Relaxed structures from a DFT study of the aqueous equilibrium [Zr(OH)2(H2O)6]²⁺ + C2H8O7P2 ⇌ [Zr(C2H6O7P2)(H2O)6]²⁺ + 2 H2O; ligand, in any protonation state: 1-hydroxyethane-1,1-diphosphonate

They can include metastable forms and fragments. Learned potentials proposed many of the starting structures.

A dissolved species (2 C, 18 H, 13 O, 2 P and 1 Zr atoms, charge +2, singlet), relaxed in B3LYP-D4 in a continuum of water:
36
pbc="F F F"
Zr -0.265 0.173 1.391
O -1.138 -0.832 -0.24
P -0.537 -1.408 -1.535
O -1.707 -1.977 -2.433
O 0.493 -2.469 -1.308
C 0.235 0.017 -2.411
C 0.603 -0.333 -3.851
O -0.724 1.086 -2.356
P 1.725 0.525 -1.424
O 1.219 0.638 0.034
O 2.38 1.74 -1.959
O 2.72 -0.718 -1.497
H 1.294 -1.187 -3.886
H 1.09 0.53 -4.33
H -0.305 -0.586 -4.416
O -2.499 0.188 1.895
O 1.697 0.342 2.56
O 0.698 -1.884 1.359
O -0.453 2.027 2.666
O -1.269 1.827 0.179
O -0.639 -0.814 3.397
H -2.475 -1.391 -2.566
H -0.451 1.8 -2.957
H 2.26 -1.573 -1.339
H -3.071 0.537 1.191
H -2.895 -0.651 2.186
H 1.736 0.49 3.519
H 2.397 0.877 2.15
H 1.585 -1.919 1.754
H 0.759 -2.299 0.462
H -0.031 2.063 3.541
H -1.321 2.457 2.758
H -0.965 2.734 0.35
H -1.152 1.674 -0.797
H 0.03 -1.396 3.796
H -1.027 -0.289 4.118

A dissolved species (2 C, 18 H, 13 O, 2 P and 1 Zr atoms, charge +2, singlet), relaxed in B3LYP-D4 in a continuum of water:
36
pbc="F F F"
Zr -0.279 0.165 1.376
O -1.113 -0.872 -0.25
P -0.489 -1.458 -1.53
O -1.64 -2.076 -2.421
O 0.565 -2.489 -1.275
C 0.254 -0.032 -2.425
C 0.637 -0.397 -3.858
O -0.729 1.016 -2.391
P 1.726 0.525 -1.435
O 1.213 0.635 0.019
O 2.349 1.752 -1.98
O 2.757 -0.69 -1.496
H 1.346 -1.235 -3.877
H 1.106 0.469 -4.349
H -0.263 -0.68 -4.422
O -2.509 -0.07 1.806
O 1.661 0.459 2.547
O 0.744 -1.862 1.382
O -0.618 1.99 2.664
O -1.272 1.805 0.135
O -0.586 -0.794 3.421
H -2.431 -1.522 -2.552
H -0.48 1.716 -3.017
H 2.322 -1.555 -1.319
H -2.879 0.31 2.621
H -3.11 0.186 1.086
H 1.68 0.694 3.49
H 2.352 0.975 2.099
H 1.628 -1.875 1.786
H 0.822 -2.288 0.491
H -0.28 2.011 3.575
H -1.496 2.409 2.681
H -0.961 2.712 0.291
H -1.156 1.636 -0.837
H 0.132 -1.299 3.837
H -1.004 -0.272 4.127

A dissolved species (2 C, 18 H, 13 O, 2 P and 1 Zr atoms, charge +2, singlet), relaxed in B3LYP-D4 in a continuum of water:
36
pbc="F F F"
Zr -0.147 0.273 1.381
O -1.064 -0.777 -0.203
P -0.496 -1.376 -1.501
O -1.694 -1.956 -2.358
O 0.527 -2.447 -1.274
C 0.267 0.029 -2.431
C 0.596 -0.353 -3.872
O -0.594 1.176 -2.371
P 1.787 0.527 -1.491
O 1.298 0.691 -0.033
O 2.476 1.703 -2.064
O 2.73 -0.753 -1.551
H 1.225 -1.253 -3.909
H 1.128 0.472 -4.368
H -0.336 -0.556 -4.422
O -2.398 0.246 1.786
O 1.833 0.526 2.496
O 0.795 -1.794 1.38
O -0.428 2.047 2.74
O -1.022 1.986 0.17
O -0.359 -0.676 3.446
H -2.479 -1.386 -2.45
H -1.338 1.066 -2.987
H 2.237 -1.589 -1.37
H -2.76 0.084 2.673
H -2.92 -0.283 1.16
H 1.859 0.669 3.457
H 2.489 1.119 2.093
H 1.676 -1.858 1.783
H 0.839 -2.237 0.496
H -0.095 2.036 3.653
H -1.274 2.527 2.752
H -0.991 1.797 -0.805
H -1.938 2.229 0.382
H -0.494 -1.638 3.493
H -0.933 -0.271 4.118

A dissolved species (2 C, 18 H, 13 O, 2 P and 1 Zr atoms, charge +2, singlet), relaxed in B3LYP-D4 in a continuum of water:
36
pbc="F F F"
Zr 0.691 -0.787 -0.984
O 0.296 -0.847 1.039
P -0.3 -0.106 2.255
O -1.496 -1.01 2.806
O 0.629 0.198 3.366
C -1.138 1.403 1.561
C -1.545 2.368 2.673
O -2.271 0.98 0.78
P -0.006 2.194 0.342
O 0.071 1.206 -0.838
O 1.314 2.52 0.95
O -0.712 3.519 -0.165
H -2.198 1.855 3.395
H -2.091 3.22 2.245
H -0.661 2.742 3.207
O 2.537 0.295 -0.104
O 2.499 -2.107 -1.166
O 0.12 -2.956 -0.482
O -1.561 -0.783 -1.156
O 1.887 0.21 -2.672
O 0.152 -1.679 -2.992
H -2.072 -1.401 2.125
H -3.015 0.761 1.367
H -1.558 3.4 -0.634
H 2.304 1.142 0.356
H 3.047 -0.23 0.534
H 2.392 -3.057 -1.337
H 3.299 -1.809 -1.63
H -0.395 -3.06 0.336
H -0.267 -3.553 -1.144
H -2.031 -1.632 -1.104
H -1.974 -0.177 -0.486
H 2.467 0.931 -2.375
H 1.381 0.555 -3.427
H 0.854 -2.085 -3.53
H -0.647 -2.22 -3.111

A dissolved species with 12 outer waters (2 C, 42 H, 25 O, 2 P and 1 Zr atoms, charge +2, singlet), relaxed in B3LYP-D4 in a continuum of water:
72
pbc="F F F"
Zr 0.404 0.147 -0.125
O -0.968 -1.013 -1.382
P -0.759 -1.665 -2.759
O -2.119 -2.327 -3.214
O 0.354 -2.671 -2.791
C -0.4 -0.278 -3.935
C -0.516 -0.718 -5.395
O -1.263 0.835 -3.657
P 1.306 0.297 -3.518
O 1.329 0.418 -1.991
O 1.704 1.527 -4.253
O 2.245 -0.92 -3.937
H 0.098 -1.607 -5.593
H -0.189 0.095 -6.059
H -1.564 -0.961 -5.624
O -1.595 0.116 0.852
O 2.589 0.505 0.27
O 1.274 -1.881 -0.276
O 0.509 2.01 1.034
O -0.795 1.8 -1.219
O 0.733 -0.603 1.997
H -2.862 -1.674 -3.372
H -2.203 0.563 -3.782
H 1.908 -1.77 -3.564
H -1.836 -0.002 1.834
H -2.342 -0.176 0.31
H 2.954 0.363 1.175
H 2.943 1.378 -0.076
H 1.749 -2.446 0.404
H 1.102 -2.397 -1.094
H 1.208 2.206 1.725
H -0.311 2.513 1.279
H -1.108 1.501 -2.117
H -1.562 2.158 -0.745
H 0.341 -1.513 2.209
H 0.381 0.003 2.668
O 1.296 3.559 -2.298
H 0.552 3.117 -1.846
H 1.471 2.971 -3.065
O 3.428 2.807 -0.737
H 3.563 3.476 -0.049
H 2.666 3.139 -1.279
O 2.399 2.579 2.797
H 2.837 1.727 3.013
H 2.155 2.976 3.646
O 2.314 -3.443 1.565
H 2.973 -2.993 2.116
H 1.485 -3.434 2.095
O -1.873 -3.17 0.329
H -2.813 -3.046 0.528
H -1.625 -2.391 -0.209
O -2.262 -0.063 3.332
H -2.081 -0.893 3.825
H -1.729 0.643 3.772
O -1.661 3.34 1.863
H -2.516 3 1.554
H -1.692 4.298 1.713
O -3.793 -0.308 -3.736
H -4.294 -0.352 -4.566
H -4.43 -0.024 -3.06
O -0.235 -2.975 2.496
H -0.776 -2.909 3.315
H -0.875 -3.101 1.749
O -0.819 2.081 4.241
H 0.13 1.925 4.111
H -1.084 2.633 3.474
O -1.805 -2.477 4.713
H -2.598 -3.018 4.854
H -1.378 -2.422 5.583
O 3.406 0.011 2.841
H 2.691 -0.639 2.96
H 4.232 -0.438 3.079

A dissolved species with 12 outer waters (2 C, 42 H, 25 O, 2 P and 1 Zr atoms, charge +2, singlet), relaxed in B3LYP-D4 in a continuum of water:
72
pbc="F F F"
Zr 0.353 0.071 0.107
O -0.464 -0.999 -1.532
P 0.145 -1.509 -2.853
O -1 -2.107 -3.731
O 1.313 -2.441 -2.648
C 0.769 -0.022 -3.758
C 1.11 -0.327 -5.215
O -0.182 1.051 -3.662
P 2.243 0.573 -2.807
O 1.794 0.582 -1.341
O 2.769 1.871 -3.309
O 3.329 -0.574 -3.001
H 1.802 -1.177 -5.293
H 1.573 0.552 -5.687
H 0.189 -0.578 -5.763
O -1.918 -0.191 0.492
O 2.238 0.601 1.203
O 1.489 -1.885 0.011
O -0.119 1.757 1.519
O -0.56 1.801 -1.099
O 0.164 -1.042 2.057
H -1.896 -2.348 -3.264
H -0.966 0.846 -4.199
H 2.923 -1.461 -2.84
H -2.19 0.012 1.402
H -2.255 -1.124 0.316
H 2.14 0.705 2.172
H 2.696 1.437 0.874
H 2.29 -2.037 0.604
H 1.675 -2.209 -0.902
H 0.434 1.751 2.33
H -1.036 1.983 1.843
H -0.523 1.595 -2.069
H -1.507 2.019 -0.926
H -0.104 -1.985 1.961
H -0.382 -0.648 2.79
O 3.475 -2.386 1.646
H 3.317 -1.942 2.518
H 4.327 -2.043 1.337
O -2.387 2.247 2.816
H -2.29 3.065 3.328
H -3.28 2.308 2.379
O 3.054 -1.206 4.093
H 2.616 -1.819 4.704
H 2.481 -0.41 4.078
O 1.433 1.138 3.827
H 1.726 1.86 4.404
H 0.565 0.829 4.177
O -0.421 -3.573 1.156
H -0.2 -4.444 1.518
H 0.327 -3.314 0.578
O 1.622 3.748 -1.516
H 2.024 3.214 -2.237
H 0.814 3.248 -1.288
O -4.711 2.496 1.487
H -4.342 2.282 0.597
H -5.38 1.816 1.657
O 3.386 2.807 0.358
H 2.75 3.224 -0.279
H 3.499 3.452 1.072
O -1.124 0.164 4.064
H -1.727 0.865 3.715
H -1.611 -0.313 4.752
O -2.727 -2.665 0.075
H -1.942 -3.147 0.442
H -3.483 -2.933 0.621
O -3.181 -2.75 -2.613
H -3.043 -2.746 -1.631
H -3.873 -2.091 -2.779
O -3.293 1.837 -0.767
H -3.021 0.949 -0.448
H -3.718 1.692 -1.627
